Relaxed structures from a DFT study of these cases:
- an O vacancy near the interface of amorphous Al2O3 on amorphous In3GaZn2O8
- an O vacancy with added H near the interface of amorphous Al2O3 on amorphous In3GaZn2O8

They can include metastable forms and reference structures, such as a clean host or a free molecule. Learned potentials proposed many of the starting structures, and made any amorphous part.

A periodic cell (Al52Ga10HIn30O157Zn20, charge +3), relaxed in HSE06:
270
Lattice="11 0 0 0 11 0 0 0 26.1985" pbc="T T T"
O 0.318 10.031 0.195
O 7.525 9.454 0.258
In 8.223 3.504 0.425
O 5.51 7.148 0.567
In 2.569 3.768 0.655
Zn 6.913 0.22 0.808
Zn 3.586 0.355 0.772
O 9.216 5.167 1.014
Ga 5.728 5.281 1.042
In 3.461 7.463 1.094
O 1.315 7.691 1.137
In 9.371 9.085 1.092
O 5.987 3.2 1.157
O 3.859 5.223 1.418
In 0.084 6.001 1.417
Zn 0.054 2.44 1.619
O 9.187 2.256 1.733
O 3.263 9.681 1.737
O 3.303 2.059 1.909
Zn 1.326 9.697 1.939
O 1.028 4.015 2.272
O 5.859 0.145 2.448
O 9.457 7.485 2.415
O 0.865 0.804 2.557
O 8.857 10.506 2.585
Zn 8.449 5.737 2.711
In 5.345 2.144 2.803
O 6.508 5.681 2.76
O 3.955 7.285 3.144
Ga 2.348 1.538 3.446
Zn 4.146 5.205 3.408
Ga 10.33 0.115 3.489
In 4.291 9.485 3.547
Zn 8.892 2.739 3.556
O 0.581 6.538 3.636
O 0.243 9.456 3.619
O 7.165 1.998 3.959
O 9.442 4.531 4.03
Ga 10.206 7.76 4.114
O 4.716 3.533 4.226
O 6.144 8.973 4.225
In 7.272 10.73 4.15
O 3.573 0.402 4.274
In 0.647 4.482 4.322
Zn 2.345 7.133 4.272
O 10.04 1.489 4.631
In 6.419 6.943 4.576
O 1.77 2.6 4.839
O 2.673 5.303 4.83
O 8.534 7.171 5.017
O 2.99 8.732 5.202
Zn 1.214 9.491 5.338
In 6.364 2.919 5.641
O 8.805 10.202 5.612
O 6.85 5.029 5.696
O 10.833 8.158 5.902
Zn 4.364 0.552 6.03
O 6.403 0.562 6.029
In 8.959 5.071 6.044
In 3.187 3.82 6.07
O 0.091 4.877 6.324
O 5.253 7.047 6.344
Zn 1.183 1.58 6.439
In 9.107 1.077 6.485
O 4.578 2.416 6.647
O 8.176 3.017 6.799
In 8.847 8.459 6.822
O 1.337 10.674 6.801
Zn 0.4 6.631 7.029
In 3.921 8.355 7.101
Zn 5.87 5.511 7.318
O 10.663 1.79 7.551
O 9.366 6.516 7.642
O 4.339 10.38 7.632
O 2.14 2.87 7.662
O 1.824 7.857 7.828
In 6.447 10.875 8.044
O 4.223 4.752 8.134
O 7.225 8.877 8.074
Ga 0.953 9.562 8.166
O 8.347 0.677 8.469
In 3.996 2.644 8.7
O 10.212 9.329 8.815
In 7.816 2.858 8.899
O 5.945 1.838 8.992
In 0.377 3.022 8.954
O 6.896 4.876 8.952
Zn 8.686 5.692 9.232
O 4.378 8.171 9.304
O 9.566 3.961 9.73
Zn 2.396 7.657 9.729
O 1.845 9.792 9.789
In 3.948 10.257 9.829
In 4.95 5.229 10.04
In 6.588 8.305 9.952
O 3.245 1.224 10.072
In 9.285 0.203 10.231
O 6.024 10.332 10.238
O 1.832 3.682 10.293
Ga 10.168 8.203 10.3
O 8.552 7.3 10.422
O 10.837 1.502 10.474
O 0.582 7.076 10.474
Zn 1.457 0.5 10.673
O 4.609 3.365 10.847
O 8.021 1.857 10.945
Zn 6.013 1.766 10.979
O 3.23 6.322 10.977
O 6.06 6.575 11.149
In 1.369 5.377 11.326
Ga 2.982 2.725 11.524
O 9.942 9.578 11.6
In 9.452 3.089 11.866
Zn 7.928 6.437 12.1
In 4.475 7.596 12.135
O 3.576 9.544 12.071
O 2.004 1.366 12.348
O 10.99 4.36 12.54
O 6.162 8.725 12.592
O 5.242 1.352 12.714
O 8.107 4.61 12.665
Zn 5.352 10.464 12.801
O 2.655 4.157 12.879
O 9.942 1.464 13.321
Ga 9.91 8.896 13.345
O 8.585 7.623 13.519
Ga 0.742 1.194 13.636
In 2.326 9.155 13.653
Al 1.142 4.036 13.805
O 0.522 8.019 13.838
O 3.509 7.238 13.949
Zn 3.845 5.158 14.035
O 5.499 4.088 14.083
Al 7.271 4.312 14.147
Ga 5.724 2.206 14.228
In 7.015 8.588 14.477
O 1.198 10.68 14.523
O 7.553 2.598 14.562
O 1.037 2.617 14.739
O 6.269 10.493 14.668
O 9.366 9.903 14.84
O 1.252 5.325 14.922
In 8.99 1.139 15.18
Al 0.648 6.926 15.253
O 7.321 5.624 15.373
O 3.078 9.303 15.621
O 5.16 1.628 15.917
Al 3.635 7.596 15.928
O 5.613 7.623 15.888
O 3.983 5.74 15.964
O 10.1 7.181 16.079
Al 1.801 10.41 16.245
Al 6.048 0.106 16.278
Al 9.742 8.974 16.317
O 2.87 3.464 16.421
Al 5.717 5.763 16.354
Al 1.194 2.561 16.53
Al 8.48 6.464 16.503
O 1.92 7.048 16.453
O 10.301 2.045 16.598
Al 2.252 5.161 16.584
O 8.047 8.305 16.637
O 7.755 0.355 16.764
O 1.975 1.024 16.884
O 0.262 9.658 16.949
Al 4.409 2.861 17.007
O 5.685 4.144 17.229
O 0.522 4.188 17.205
O 5.43 9.84 17.346
Al 9.772 3.463 17.5
O 8.869 5.021 17.456
Al 6.403 8.278 17.463
O 6.785 6.38 17.813
O 8.021 2.776 17.879
O 3.965 7.721 17.902
Al 7.233 4.311 18.094
O 2.56 10.152 18.19
H 10.784 5.814 18.29
Al 7.87 1.12 18.366
O 2.48 5.275 18.394
Al 4.086 9.388 18.403
O 4.163 1.944 18.469
Al 2.498 1.026 18.731
Al 0.808 9.569 18.686
O 1.389 2.459 18.845
Al 2.69 6.932 18.886
Al 1.172 4.232 19.065
O 6.421 0.521 19.169
O 10.959 5.73 19.241
O 1.266 7.932 19.165
O 6.747 8.487 19.204
O 10.146 3.43 19.286
O 10.099 9.067 19.275
O 9.308 0.82 19.354
O 0.766 0.14 19.585
Al 10.855 1.778 19.609
Al 7.168 6.772 19.668
O 7.447 4.715 19.821
O 8.903 6.742 19.943
Al 10.6 7.471 19.945
Al 5.032 1.486 19.996
Al 9.3 4.936 20.005
O 4.497 9.333 20.158
Al 6.332 9.944 20.328
Al 9.447 10.323 20.295
O 3.311 0.803 20.407
O 3.374 6.758 20.518
O 5.87 6.342 20.803
O 1.731 4.321 20.875
O 5.875 2.804 20.959
O 7.935 10.162 21.069
O 0.411 1.853 21.314
Al 6.036 4.601 21.348
Al 4.782 7.723 21.297
O 5.533 0.336 21.399
Al 0.928 0.138 21.515
O 2.027 9.76 21.544
Al 3.748 10.422 21.523
O 9.798 4.65 21.642
Al 2.882 5.49 21.626
O 0.113 7.332 21.601
O 10.378 10.357 21.756
O 6.149 8.737 21.927
Al 1.318 3.08 22.1
O 4.285 4.54 22.177
Al 6.474 1.655 22.327
Al 1.664 8.123 22.405
Al 0.074 5.728 22.586
O 3.593 8.266 22.568
O 8.129 2.294 22.7
Al 7.497 9.555 22.676
O 7.126 4.852 22.809
O 1.853 6.283 22.812
O 2.707 2.406 23.008
Al 8.767 4.105 23.005
O 0.585 4.038 23.336
O 3.929 10.9 23.306
O 0.992 0.365 23.436
O 6.968 0.07 23.549
Al 4.091 3.386 23.524
O 8.918 8.877 23.484
Al 10.39 9.968 23.462
O 5.536 2.379 23.683
O 9.743 5.865 23.775
O 0.673 8.745 23.848
Al 2.608 0.852 23.895
O 4.952 6.42 23.997
Al 6.489 5.75 24.232
Al 4.102 7.889 24.207
Al 8.537 1.534 24.278
Al 9.184 7.36 24.442
Al 5.366 10.798 24.356
O 9.796 0.313 24.563
O 9.305 3.347 24.606
O 7.489 7.097 24.84
O 5.35 9.083 24.789
Al 0.036 3.808 24.982
O 3.97 3.38 25.3
O 2.772 8.032 25.332
Al 0.492 0.575 25.376
O 2.305 0.612 25.565
Al 5.658 2.589 25.593
O 6.541 4.592 25.566
Al 0.969 8.374 25.623
O 7.429 1.784 25.652
O 5.158 0.758 25.832
O 10.206 7.753 25.809
Al 6.501 8.207 25.818
O 0.398 2.293 25.858
O 0.988 4.913 25.965

A periodic cell (Al52Ga10HIn30O157Zn20, charge +1), relaxed in HSE06:
270
Lattice="11 0 0 0 11 0 0 0 26.1985" pbc="T T T"
O 0.348 10.047 0.218
O 7.543 9.452 0.265
In 8.259 3.512 0.407
O 5.541 7.158 0.606
In 2.59 3.747 0.654
Zn 6.932 0.215 0.812
Zn 3.618 0.336 0.783
O 9.252 5.165 1.029
Ga 5.748 5.279 1.045
In 3.483 7.457 1.103
In 9.392 9.091 1.093
O 6.004 3.194 1.154
O 1.334 7.696 1.154
O 3.877 5.213 1.419
In 0.113 6.001 1.432
Zn 0.073 2.43 1.623
O 9.204 2.26 1.729
O 3.282 9.668 1.755
O 3.314 2.042 1.922
Zn 1.345 9.702 1.957
O 1.058 3.991 2.292
O 5.865 0.137 2.444
O 9.462 7.49 2.42
O 0.877 0.799 2.574
O 8.867 10.507 2.585
Zn 8.472 5.731 2.719
In 5.362 2.136 2.791
O 6.534 5.66 2.757
O 3.949 7.26 3.161
Zn 4.125 5.173 3.413
Ga 10.341 0.101 3.496
Ga 2.358 1.541 3.47
Zn 8.892 2.725 3.553
O 0.576 6.515 3.637
O 0.253 9.445 3.635
In 4.276 9.456 3.581
O 7.172 1.979 3.957
O 9.45 4.511 4.035
Ga 10.203 7.745 4.121
O 4.723 3.512 4.21
O 6.145 8.947 4.208
In 7.266 10.712 4.15
O 3.548 0.365 4.287
In 0.651 4.451 4.335
Zn 2.334 7.109 4.286
O 10.048 1.479 4.629
In 6.412 6.912 4.562
O 2.669 5.279 4.838
O 1.778 2.585 4.876
O 8.526 7.145 5.009
O 2.959 8.704 5.223
Zn 1.191 9.475 5.379
In 6.338 2.892 5.631
O 8.807 10.175 5.599
O 6.849 5.004 5.683
O 10.815 8.126 5.906
Zn 4.345 0.525 6.04
O 6.377 0.522 6.008
In 8.952 5.034 6.051
In 3.171 3.857 6.158
O 0.089 4.866 6.325
O 5.209 6.997 6.295
In 9.129 1.053 6.476
Zn 1.18 1.574 6.488
O 4.551 2.394 6.635
O 8.156 2.98 6.76
In 8.831 8.426 6.821
O 1.248 10.655 6.846
Zn 0.371 6.608 7.065
In 3.899 8.298 7.118
Zn 5.862 5.496 7.304
O 10.638 1.849 7.563
O 9.339 6.479 7.646
O 4.326 10.325 7.606
O 2.128 2.857 7.702
O 1.775 7.821 7.862
In 6.426 10.799 8.027
O 4.191 4.723 8.078
O 7.2 8.799 8.06
Ga 0.928 9.528 8.223
O 8.337 0.605 8.403
In 3.994 2.576 8.711
In 7.776 2.807 8.845
O 6.849 4.846 8.92
O 10.179 9.27 8.861
O 5.948 1.763 8.955
In 0.395 3.029 9.01
Zn 8.625 5.674 9.247
O 4.363 8.098 9.239
O 9.492 3.912 9.643
Zn 2.317 7.599 9.784
O 1.795 9.739 9.845
In 3.924 10.157 9.85
O 3.245 1.108 9.965
In 4.867 5.232 10.018
In 6.562 8.228 9.96
In 9.319 0.128 10.14
O 6.022 10.248 10.225
O 1.796 3.746 10.352
Ga 10.153 8.14 10.377
O 10.838 1.455 10.472
O 8.524 7.244 10.467
O 0.55 7.011 10.594
Zn 1.514 0.541 10.696
O 4.603 3.317 10.748
Zn 5.993 1.667 10.947
O 8.012 1.746 10.878
O 3.214 6.328 10.972
O 6.022 6.527 11.141
Ga 2.995 2.899 11.606
In 1.398 5.36 11.629
O 9.864 9.575 11.594
In 9.356 3.091 11.698
O 3.602 9.484 12.028
Zn 7.885 6.409 12.197
O 2.133 1.441 12.335
In 4.463 7.474 12.253
O 10.808 4.355 12.472
O 5.188 1.221 12.628
O 7.966 4.523 12.588
O 6.186 8.607 12.656
Zn 5.378 10.344 12.726
O 2.778 4.287 12.85
Ga 9.883 8.963 13.362
O 10.171 1.971 13.489
O 8.62 7.623 13.594
Ga 0.993 1.518 13.716
In 2.344 9.264 13.676
O 0.519 8.15 13.799
O 3.432 7.419 13.985
Ga 5.754 1.895 14.211
O 5.55 3.789 14.189
Al 10.639 3.894 14.166
Al 7.333 4.075 14.163
O 7.549 2.281 14.335
Zn 3.784 4.519 14.388
O 1.315 10.91 14.525
In 7.022 8.6 14.569
O 6.229 10.53 14.659
O 1.075 3.027 14.783
O 10.54 5.538 14.841
O 9.447 10.087 14.791
H 9.138 3.766 14.962
In 9.085 1.202 15.208
Al 0.427 7.014 15.175
O 7.373 5.567 15.253
O 2.922 9.259 15.72
Al 9.078 5.986 15.819
Al 3.598 7.545 15.837
O 5.621 7.632 15.904
O 5.209 1.543 15.977
O 4.079 5.731 15.957
O 1.866 6.679 16.056
O 10.032 7.503 16.148
Al 6.139 0.049 16.331
O 3.047 3.505 16.347
Al 5.837 5.82 16.341
Al 1.785 10.516 16.271
Al 9.627 9.201 16.382
Al 1.271 2.65 16.539
O 10.423 2.083 16.639
O 7.907 8.783 16.568
O 7.823 0.457 16.787
Al 2.394 5.126 16.766
O 2.086 1.134 16.858
Al 4.581 2.868 16.992
O 0.22 9.857 16.975
O 5.814 4.158 17.175
O 0.688 4.258 17.178
O 8.95 5.064 17.323
O 5.422 9.826 17.382
Al 9.839 3.525 17.492
Al 6.49 8.282 17.471
O 3.788 7.728 17.84
O 8.097 2.861 17.886
O 6.713 6.408 17.881
Al 7.346 4.451 18.049
O 2.56 10.261 18.217
Al 7.916 1.214 18.382
Al 4.039 9.378 18.356
O 4.226 2.054 18.49
O 2.556 5.301 18.502
Al 2.578 1.129 18.721
Al 0.801 9.636 18.688
O 1.438 2.524 18.864
Al 2.689 6.958 18.991
Al 1.108 4.349 19.124
O 1.303 8.001 19.133
O 6.46 0.578 19.159
O 6.775 8.516 19.229
O 10.216 3.475 19.264
O 10.129 9.09 19.285
O 9.335 0.877 19.384
O 0.029 5.741 19.471
O 0.756 0.174 19.635
Al 10.902 1.826 19.613
Al 7.213 6.791 19.659
O 7.533 4.769 19.811
Al 10.653 7.436 19.909
Al 5.086 1.538 19.988
Al 9.438 5.043 20.022
O 8.919 6.812 20.034
O 4.505 9.35 20.139
Al 6.362 9.975 20.289
Al 9.487 10.353 20.291
O 3.369 0.861 20.396
O 3.411 6.79 20.578
O 5.916 6.378 20.834
O 1.828 4.311 20.932
O 5.931 2.84 20.974
O 7.96 10.196 21.056
O 0.435 1.891 21.339
Al 6.115 4.64 21.329
Al 4.821 7.763 21.302
O 5.572 0.368 21.393
Al 0.931 0.172 21.523
Al 3.783 10.471 21.495
O 0.154 7.423 21.623
O 2.065 9.821 21.579
O 9.828 4.639 21.682
Al 2.93 5.5 21.673
O 10.382 10.4 21.786
O 6.159 8.787 21.951
Al 1.366 3.098 22.124
O 4.351 4.569 22.219
Al 6.507 1.68 22.317
Al 1.687 8.154 22.41
Al 0.104 5.763 22.559
O 3.619 8.281 22.588
O 8.162 2.291 22.715
Al 7.538 9.575 22.651
O 7.167 4.857 22.83
O 1.879 6.31 22.832
O 2.754 2.405 23.028
Al 8.799 4.087 23.008
O 3.973 10.916 23.3
O 0.639 4.056 23.361
O 1.008 0.399 23.469
Al 4.136 3.389 23.527
O 8.939 8.889 23.492
Al 10.412 9.975 23.473
O 7.021 0.081 23.565
O 5.577 2.375 23.696
O 9.81 5.891 23.798
Al 2.643 0.849 23.899
O 0.711 8.784 23.877
O 4.984 6.439 24.069
Al 6.524 5.756 24.24
Al 4.12 7.904 24.218
Al 8.534 1.493 24.278
Al 5.403 10.801 24.349
Al 9.217 7.374 24.442
O 9.816 0.308 24.592
O 9.334 3.353 24.621
O 5.367 9.095 24.812
O 7.524 7.101 24.855
Al 0.066 3.829 24.984
O 4.007 3.38 25.308
Al 0.526 0.585 25.373
O 2.797 8.043 25.357
O 2.344 0.607 25.574
Al 5.683 2.577 25.6
O 6.581 4.605 25.583
Al 0.994 8.392 25.638
O 7.452 1.781 25.665
O 5.186 0.752 25.836
O 10.229 7.774 25.82
Al 6.519 8.204 25.823
O 0.444 2.307 25.867
O 1.018 4.918 25.993

A periodic cell (Al52Ga10In30O158Zn20), relaxed in r2SCAN:
270
Lattice="11 0 0 0 11 0 0 0 26.1985" pbc="T T T"
O 0.325 10.039 0.181
O 7.521 9.454 0.251
In 8.194 3.507 0.437
In 2.53 3.758 0.647
O 5.507 7.128 0.57
Zn 6.944 0.232 0.836
Zn 3.578 0.365 0.793
O 9.195 5.188 0.975
Ga 5.705 5.254 1.043
In 3.45 7.457 1.096
O 1.306 7.715 1.142
In 9.381 9.101 1.103
O 5.949 3.188 1.161
O 3.831 5.222 1.409
In 0.073 6.015 1.438
Zn 0.028 2.436 1.644
O 9.161 2.252 1.737
O 3.26 9.682 1.72
O 3.28 2.069 1.898
Zn 1.325 9.713 1.943
O 1.006 4.011 2.264
O 5.85 0.135 2.433
O 9.441 7.481 2.416
O 0.852 0.802 2.558
O 8.848 10.544 2.561
O 6.512 5.647 2.735
Zn 8.444 5.733 2.701
In 5.307 2.135 2.837
O 3.965 7.287 3.141
Zn 4.157 5.238 3.414
Ga 10.311 0.113 3.531
Ga 2.331 1.556 3.45
In 4.319 9.504 3.533
Zn 8.878 2.768 3.566
O 0.587 6.544 3.616
O 0.227 9.453 3.599
O 7.158 2.013 3.944
O 9.45 4.556 4.011
Ga 10.198 7.751 4.129
O 3.626 0.459 4.232
O 4.716 3.577 4.229
O 6.184 8.964 4.185
In 7.279 10.746 4.165
In 0.658 4.481 4.333
Zn 2.343 7.17 4.284
O 10.048 1.538 4.623
In 6.438 6.935 4.57
O 1.788 2.625 4.843
O 2.666 5.342 4.809
O 8.552 7.181 5.03
O 3.02 8.774 5.171
Zn 1.225 9.496 5.31
O 8.873 10.214 5.568
In 6.363 2.917 5.665
O 6.854 5.037 5.679
O 10.883 8.146 5.884
Zn 4.329 0.554 6.038
O 6.393 0.564 6.012
In 3.216 3.916 6.116
In 8.97 5.08 6.059
O 0.115 4.872 6.342
O 5.243 7.047 6.317
Zn 1.244 1.597 6.444
In 9.142 1.085 6.507
O 4.548 2.412 6.63
O 8.214 3.039 6.782
O 1.42 10.686 6.756
In 8.895 8.5 6.881
Zn 0.428 6.634 7.062
In 3.951 8.38 7.119
Zn 5.906 5.559 7.322
O 10.731 1.728 7.573
O 9.394 6.521 7.637
O 4.328 10.414 7.645
O 2.129 2.925 7.657
O 1.877 7.861 7.8
O 4.226 4.78 8.085
O 7.211 8.909 8.094
Ga 0.982 9.574 8.124
In 6.442 10.914 8.062
O 8.354 0.724 8.477
In 3.973 2.665 8.704
O 10.233 9.243 8.676
O 5.934 1.885 8.946
In 7.82 2.896 8.905
In 0.365 3.061 8.949
O 6.911 4.918 8.928
Zn 8.703 5.739 9.242
O 4.407 8.206 9.36
O 9.576 4.018 9.73
Zn 2.43 7.654 9.712
O 1.807 9.813 9.78
In 3.921 10.286 9.867
In 4.976 5.251 10.027
O 3.183 1.25 10.07
In 6.668 8.408 10.065
O 1.854 3.67 10.302
Ga 10.225 8.238 10.259
O 6.01 10.469 10.286
In 9.156 0.226 10.354
O 0.616 7.061 10.379
O 8.605 7.33 10.422
O 10.751 1.57 10.506
Zn 1.353 0.517 10.645
O 4.618 3.366 10.826
Zn 5.982 1.778 10.96
O 7.954 1.952 10.968
O 3.256 6.316 10.979
O 6.116 6.544 11.188
In 1.38 5.388 11.309
Ga 2.996 2.691 11.532
O 10.101 9.581 11.599
In 9.489 3.102 11.858
Zn 7.97 6.39 12.06
In 4.52 7.615 12.106
O 3.634 9.584 12.057
O 1.972 1.325 12.34
O 6.248 8.775 12.494
O 0.033 4.371 12.562
O 5.191 1.393 12.725
O 8.168 4.602 12.708
Zn 5.423 10.505 12.738
O 2.725 4.112 12.902
O 9.9 1.413 13.3
Ga 9.983 8.846 13.315
O 8.626 7.604 13.437
Ga 0.698 1.152 13.617
In 2.364 9.208 13.626
Al 1.202 4.012 13.8
O 0.621 7.987 13.762
O 3.584 7.261 13.948
Zn 3.909 5.206 13.993
O 5.547 4.128 14.104
Ga 5.73 2.244 14.223
Al 7.329 4.34 14.196
In 7.076 8.554 14.424
O 7.557 2.603 14.611
O 6.297 10.467 14.628
O 1.177 10.669 14.556
O 1.012 2.587 14.714
O 9.364 9.851 14.817
O 1.314 5.295 14.932
In 8.959 1.071 15.167
Al 0.71 6.914 15.194
O 7.388 5.665 15.409
O 3.134 9.345 15.613
O 10.106 7.195 15.841
O 5.151 1.604 15.904
Al 3.689 7.621 15.906
O 5.671 7.649 15.889
O 4.037 5.754 15.964
Al 6.031 0.066 16.237
Al 9.78 8.937 16.294
Al 1.82 10.402 16.263
O 2.867 3.461 16.413
Al 5.778 5.778 16.37
O 1.974 7.084 16.394
Al 1.167 2.542 16.491
O 10.271 1.957 16.597
Al 2.311 5.188 16.55
Al 8.656 6.42 16.601
O 7.734 0.263 16.769
O 8.147 8.252 16.751
O 1.963 1.029 16.898
Al 4.402 2.839 16.994
O 0.286 9.624 16.967
O 0.471 4.086 17.193
O 5.673 4.121 17.218
O 8.752 4.867 17.43
O 5.444 9.824 17.351
Al 9.736 3.384 17.5
Al 6.471 8.274 17.476
O 7.961 2.657 17.904
O 6.736 6.388 17.876
O 3.966 7.713 17.9
Al 7.195 4.196 18.115
O 10.566 6.55 18.155
O 2.577 10.163 18.19
Al 7.853 1.015 18.376
O 2.431 5.29 18.36
Al 4.095 9.373 18.402
O 4.163 1.934 18.472
Al 2.482 1.028 18.745
Al 0.812 9.557 18.716
O 1.384 2.455 18.91
Al 2.681 6.937 18.882
Al 1.109 4.236 18.982
O 6.4 0.465 19.208
O 6.754 8.499 19.237
O 10.076 3.364 19.294
O 10.894 5.637 19.322
O 1.356 7.994 19.294
O 10.099 9.082 19.302
O 9.291 0.769 19.384
O 0.776 0.138 19.606
Al 10.834 1.759 19.627
Al 7.14 6.767 19.675
O 7.399 4.63 19.84
Al 10.553 7.428 19.834
Al 5.017 1.454 20.002
Al 9.257 4.902 20.015
O 8.829 6.695 20.077
O 4.484 9.309 20.173
Al 9.424 10.286 20.336
O 3.308 0.788 20.423
Al 6.319 9.919 20.357
O 3.396 6.711 20.502
O 5.864 6.323 20.823
O 1.693 4.319 20.858
O 5.848 2.764 20.974
O 7.913 10.152 21.121
O 0.365 1.841 21.349
Al 6.035 4.573 21.319
Al 4.765 7.695 21.296
O 5.51 0.302 21.434
Al 0.904 0.138 21.532
Al 3.73 10.395 21.543
Al 2.856 5.468 21.602
O 0.065 7.331 21.559
O 2.006 9.773 21.579
O 9.778 4.59 21.653
O 10.358 10.357 21.793
O 6.13 8.703 21.965
Al 1.293 3.084 22.086
O 4.266 4.521 22.162
Al 6.448 1.622 22.337
Al 1.609 8.109 22.359
Al 0.042 5.73 22.542
O 3.572 8.259 22.552
O 8.106 2.255 22.704
Al 7.474 9.525 22.714
O 7.106 4.82 22.806
O 1.829 6.283 22.782
O 2.689 2.387 22.988
Al 8.737 4.058 22.995
O 0.588 4.039 23.34
O 3.907 10.878 23.337
O 0.97 0.357 23.478
Al 4.069 3.374 23.509
O 8.905 8.868 23.521
Al 10.378 9.96 23.493
O 6.951 0.049 23.585
O 5.516 2.365 23.687
O 9.746 5.854 23.78
O 0.654 8.723 23.843
Al 2.594 0.852 23.91
O 4.929 6.401 23.991
Al 6.471 5.731 24.22
Al 4.081 7.876 24.19
Al 8.51 1.51 24.293
Al 5.344 10.776 24.386
Al 9.177 7.34 24.456
O 9.774 0.307 24.595
O 9.279 3.334 24.602
O 7.473 7.075 24.84
O 5.336 9.058 24.798
Al 0.005 3.846 24.979
O 3.942 3.379 25.286
O 2.76 8.024 25.323
Al 0.48 0.6 25.391
O 6.512 4.562 25.546
O 2.297 0.658 25.589
Al 5.629 2.583 25.599
Al 0.963 8.367 25.618
O 7.409 1.771 25.669
O 5.136 0.756 25.843
O 10.2 7.745 25.821
Al 6.498 8.194 25.831
O 0.376 2.326 25.868
O 0.968 4.957 25.954
